Relaxed structures: Immm Nb3B4(001) on I4/mcm Ba3SiO5(001)

5 cells of Nb3B4(001) on 1 of Ba3SiO5(001), with [2-10] along [100]; the film is strained by +3.2% and −1.7% in the plane and −0.1% along its normal. The learned potential PET-MAD placed the film on the substrate, for up to three pairs of terminations. DFT then relaxed up to 6 Å on each side of the interface, with the rest of the substrate held and the rest of the film rigid, and the same atoms of each slab alone.

The interface (40 B, 24 Ba, 30 Nb, 40 O and 8 Si atoms), relaxed in r2SCAN+rVV10:
142
Lattice="7.2517 0 0 0 7.2517 0 0 0 50.4" pbc="T T F"
Ba 6.087 1.927 6.625
Ba 1.157 5.317 6.621
O 7.238 7.24 6.562
O 0.989 2.771 8.238
O 6.267 4.454 8.221
O 4.512 1.065 8.329
O 2.743 6.19 8.316
Si 0.001 3.621 9.223
Si 3.626 7.249 9.2
Ba 0.002 0.002 9.346
Ba 3.626 3.628 9.295
O 2.65 0.859 10.233
O 6.375 2.658 10.233
O 0.876 4.599 10.221
O 4.601 6.378 10.227
O 0 0 12.035
Ba 4.944 1.318 12.035
Ba 1.318 2.308 12.035
O 3.626 3.626 12.035
Ba 5.934 4.944 12.035
Ba 2.308 5.934 12.035
O 2.697 0.929 13.861
O 6.323 2.697 13.861
O 0.929 4.555 13.861
O 4.555 6.323 13.861
Ba 0 0 14.845
Si 3.626 0 14.845
Si 0 3.626 14.845
Ba 3.626 3.626 14.845
O 4.555 0.929 15.829
O 0.929 2.697 15.829
O 6.323 4.555 15.829
O 2.697 6.323 15.829
O 0 0 17.656
Ba 2.308 1.318 17.656
Ba 5.934 2.308 17.656
O 3.626 3.626 17.656
Ba 1.318 4.944 17.656
Ba 4.944 5.934 17.656
O 4.555 0.929 19.482
O 0.929 2.697 19.482
O 6.323 4.555 19.482
O 2.697 6.323 19.482
Ba 0 0 20.466
Si 3.626 0 20.466
Si 0 3.626 20.466
Ba 3.626 3.626 20.466
O 2.697 0.929 21.45
O 6.323 2.697 21.45
O 0.929 4.555 21.45
O 4.555 6.323 21.45
Ba 4.944 1.3 23.272
Ba 1.293 2.317 23.29
O 3.628 3.624 23.325
Ba 5.963 4.931 23.288
Ba 2.311 5.949 23.271
O 0.002 -0.001 23.353
O 2.723 0.93 25.067
O 6.321 2.714 25.054
O 0.939 4.536 25.053
O 4.534 6.31 25.062
Ba 3.63 3.625 25.892
Ba 0.003 7.251 26.02
Si 0.006 3.625 26.084
Si 3.631 7.246 26.07
O 0.985 2.628 26.929
O 6.281 4.622 26.932
O 4.565 0.903 27.06
O 2.703 6.338 27.066
Ba 2.447 1.588 28.668
Ba 4.825 5.647 28.676
O 3.663 3.6 29.719
Nb 3.673 3.587 31.593
Nb 5.151 0.663 31.818
Nb 6.602 5.05 31.849
Nb 2.195 6.513 31.819
Nb 0.746 2.121 31.852
B 2.96 1.424 32.486
B 5.832 2.871 32.507
B 1.515 4.302 32.506
B 4.387 5.749 32.484
B 0.047 7.212 32.497
B 1.503 0.701 33.435
B 4.403 2.132 33.398
B 0.048 3.586 33.437
B 2.945 5.041 33.396
B 5.845 6.471 33.432
Nb 6.568 1.416 34.372
Nb 2.236 2.868 34.369
Nb 5.112 4.305 34.368
Nb 0.779 5.756 34.372
Nb 3.674 7.212 34.363
B 4.396 2.137 35.248
B 2.952 5.036 35.247
B 1.504 0.686 35.253
B 0.048 3.587 35.252
B 5.844 6.486 35.252
B 2.952 1.412 36.218
B 5.847 2.86 36.218
B 1.501 4.313 36.218
B 4.396 5.761 36.218
B 0.048 7.212 36.219
Nb 5.124 0.686 36.949
Nb 0.773 2.136 36.949
Nb 3.674 3.586 36.949
Nb 6.575 5.037 36.949
Nb 2.224 6.487 36.949
Nb 2.948 1.41 38.772
Nb 5.849 2.86 38.772
Nb 1.498 4.311 38.772
Nb 4.398 5.761 38.772
Nb 0.047 7.211 38.772
B 5.124 0.685 39.502
B 0.773 2.135 39.502
B 3.674 3.586 39.502
B 6.574 5.036 39.502
B 2.223 6.486 39.502
B 6.573 1.409 40.461
B 2.222 2.859 40.461
B 5.123 4.31 40.461
B 0.772 5.76 40.461
B 3.672 7.21 40.461
Nb 1.498 0.685 41.357
Nb 4.398 2.136 41.357
Nb 0.047 3.586 41.357
Nb 2.948 5.037 41.357
Nb 5.849 6.487 41.357
B 6.573 1.408 42.25
B 2.222 2.859 42.25
B 5.122 4.309 42.25
B 0.771 5.76 42.25
B 3.672 7.21 42.25
B 5.125 0.683 43.207
B 0.774 2.133 43.207
B 3.675 3.584 43.207
B 6.575 5.034 43.207
B 2.224 6.484 43.207
Nb 2.948 1.409 43.896
Nb 5.849 2.86 43.896
Nb 1.498 4.31 43.896
Nb 4.399 5.761 43.896
Nb 0.047 7.211 43.896

The strained slab of Immm Nb3B4(001) alone (40 B and 30 Nb atoms), relaxed in r2SCAN+rVV10:
70
Lattice="7.2517 0 0 0 7.2517 0 0 0 25.6" pbc="T T F"
Nb 5.13 0.684 6.753
Nb 0.779 2.135 6.753
Nb 3.68 3.585 6.753
Nb 6.58 5.035 6.753
Nb 2.229 6.486 6.753
B 2.954 1.409 7.444
B 5.855 2.86 7.444
B 1.504 4.31 7.444
B 4.404 5.761 7.444
B 0.053 7.211 7.444
B 1.504 0.684 8.354
B 4.405 2.135 8.354
B 0.054 3.585 8.354
B 2.954 5.035 8.354
B 5.855 6.486 8.354
Nb 6.58 1.41 9.306
Nb 2.229 2.86 9.306
Nb 5.13 4.31 9.306
Nb 0.779 5.761 9.306
Nb 3.679 7.211 9.306
B 1.504 0.684 10.191
B 4.405 2.135 10.191
B 0.054 3.585 10.191
B 2.954 5.035 10.191
B 5.855 6.486 10.191
B 2.954 1.41 11.157
B 5.855 2.86 11.157
B 1.504 4.31 11.157
B 4.405 5.761 11.157
B 0.054 7.211 11.157
Nb 5.13 0.684 11.889
Nb 0.779 2.135 11.889
Nb 3.68 3.585 11.889
Nb 6.58 5.035 11.889
Nb 2.229 6.486 11.889
Nb 2.954 1.409 13.711
Nb 5.854 2.859 13.711
Nb 1.503 4.31 13.711
Nb 4.404 5.76 13.711
Nb 0.053 7.21 13.711
B 5.129 0.684 14.441
B 0.778 2.134 14.441
B 3.679 3.584 14.441
B 6.58 5.035 14.441
B 2.229 6.485 14.441
B 6.579 1.408 15.401
B 2.227 2.858 15.401
B 5.128 4.309 15.401
B 0.777 5.759 15.401
B 3.678 7.209 15.401
Nb 1.503 0.684 16.297
Nb 4.404 2.135 16.297
Nb 0.053 3.585 16.297
Nb 2.953 5.035 16.297
Nb 5.854 6.486 16.297
B 6.578 1.407 17.189
B 2.227 2.858 17.189
B 5.128 4.308 17.189
B 0.777 5.758 17.189
B 3.678 7.209 17.189
B 5.13 0.682 18.146
B 0.779 2.132 18.146
B 3.68 3.583 18.146
B 6.581 5.033 18.146
B 2.23 6.483 18.146
Nb 2.954 1.408 18.836
Nb 5.854 2.859 18.836
Nb 1.503 4.309 18.836
Nb 4.404 5.76 18.836
Nb 0.053 7.21 18.836
